Relaxed point defects in Zn5Te4Se (P3m1)

Each is one defect in a periodic cell, named by the atoms that it adds and removes. Nearby atoms may have rearranged, and its site needn't be the most stable one. Unless it was free, the lattice is the bulk crystal's, which may come from another functional.

One Te vacancy (Se14Te55Zn70), relaxed in r2SCAN+rVV10:
139
Lattice="-10.5771 -3.664 0 8.4617 -7.328 0 0 0 34.8023" pbc="T T T"
Zn -4.226 -7.327 0.008
Zn 0.005 -7.326 0.009
Zn 4.237 -7.326 0.008
Zn -10.573 -3.663 0.006
Zn -6.342 -3.662 0.009
Zn -2.111 -3.661 0.008
Zn 2.12 -3.662 0.008
Te -4.224 -7.325 2.644
Te 0.007 -7.325 2.645
Te 4.238 -7.324 2.644
Te -10.571 -3.661 2.642
Te -6.339 -3.661 2.644
Te -2.109 -3.66 2.643
Te 2.122 -3.661 2.644
Zn -2.109 -8.546 3.578
Zn 2.123 -8.546 3.579
Zn -8.455 -4.882 3.577
Zn -4.223 -4.882 3.578
Zn 0.006 -4.882 3.578
Zn 4.238 -4.881 3.578
Zn -2.108 -1.218 3.578
Se -2.109 -8.545 6.034
Se 2.127 -8.544 6.035
Se -8.453 -4.88 6.033
Se -4.221 -4.882 6.034
Se 0.006 -4.881 6.034
Se 4.237 -4.879 6.034
Se -2.107 -1.218 6.036
Zn -2.108 -10.988 6.719
Zn -4.226 -7.324 6.74
Zn 0.01 -7.325 6.735
Zn 4.242 -7.319 6.738
Zn -6.335 -3.659 6.735
Zn -2.108 -3.661 6.742
Zn 2.12 -3.66 6.736
Te -2.107 -10.986 9.378
Te -4.226 -7.325 9.387
Te 0.013 -7.323 9.379
Te 4.243 -7.312 9.386
Te -6.329 -3.661 9.38
Te -2.11 -3.663 9.392
Te 2.117 -3.658 9.381
Zn -2.104 -8.534 10.314
Zn 2.131 -8.546 10.308
Zn -8.442 -4.88 10.309
Zn -4.224 -4.889 10.335
Zn 0.009 -4.884 10.325
Zn 4.23 -4.868 10.331
Zn -2.113 -1.219 10.316
Se -2.1 -8.536 12.776
Se 2.16 -8.538 12.756
Se -8.438 -4.87 12.772
Se -4.224 -4.894 12.785
Se 0.001 -4.905 12.775
Se 4.204 -4.851 12.781
Se -2.091 -1.21 12.793
Zn -2.077 -10.969 12.996
Zn 0.068 -7.341 13.531
Zn 4.236 -7.282 13.469
Zn -2.103 -3.695 13.476
Zn -6.295 -3.617 13.537
Zn -4.274 -7.326 13.573
Zn 2.073 -3.675 13.559
Te -0.038 -7.417 16.134
Te 4.232 -7.199 16.099
Te -6.402 -3.735 16.137
Te -2.117 -3.674 16.109
Te -4.029 -7.535 16.159
Te 2.012 -3.389 16.156
Zn -1.819 -9.422 16.912
Zn -9.027 -4.271 16.892
Zn 2.158 -8.578 16.965
Zn -4.239 -5.031 16.993
Zn 0.055 -4.925 17.007
Zn 4.191 -4.66 16.988
Zn -2.413 -1.344 17.173
Te -2.107 -8.588 19.547
Te 2.136 -8.558 19.615
Te -8.492 -4.862 19.553
Te -4.236 -4.903 19.629
Te 0.001 -4.907 19.64
Te 4.21 -4.858 19.626
Te -2.071 -1.193 19.709
Zn -4.203 -7.363 20.529
Zn -0.016 -7.374 20.528
Zn -6.379 -3.683 20.527
Zn 2.094 -3.619 20.543
Zn -2.02 -10.935 20.641
Zn 4.219 -7.305 20.555
Zn -2.119 -3.684 20.55
Te -4.223 -7.34 23.172
Te -0.005 -7.338 23.173
Te 4.223 -7.325 23.19
Te -6.352 -3.671 23.172
Te -2.119 -3.67 23.187
Te 2.112 -3.655 23.182
Te -0.004 -0.003 23.246
Zn 2.107 -8.558 24.108
Zn -2.114 -8.541 24.135
Zn -8.453 -4.889 24.136
Zn -4.239 -4.897 24.102
Zn 0.003 -4.894 24.105
Zn 4.23 -4.877 24.108
Zn -2.134 -1.231 24.126
Te 2.115 -8.552 26.747
Te -4.232 -4.888 26.743
Te 0.003 -4.888 26.745
Te 4.232 -4.885 26.747
Te -2.115 -8.545 26.766
Te -8.457 -4.887 26.767
Te -2.118 -1.226 26.76
Zn -4.235 -7.325 27.684
Zn 0.005 -7.327 27.684
Zn 4.227 -7.328 27.679
Zn -6.339 -3.663 27.684
Zn -2.115 -3.672 27.677
Zn 2.117 -3.669 27.682
Zn 0 -0.001 27.682
Te -4.23 -7.327 30.319
Te 0.004 -7.327 30.319
Te 4.233 -7.327 30.316
Te -10.575 -3.664 30.318
Te -6.341 -3.662 30.32
Te -2.113 -3.666 30.315
Te 2.118 -3.665 30.318
Zn -2.113 -8.548 31.245
Zn 2.119 -8.548 31.248
Zn -8.458 -4.885 31.244
Zn -4.227 -4.885 31.248
Zn 0.002 -4.885 31.248
Zn 4.233 -4.886 31.248
Zn -2.114 -1.223 31.243
Te -2.11 -8.547 33.882
Te 2.12 -8.547 33.884
Te -8.456 -4.884 33.881
Te -4.226 -4.883 33.884
Te 0.005 -4.883 33.883
Te 4.236 -4.884 33.884
Te -2.111 -1.22 33.88
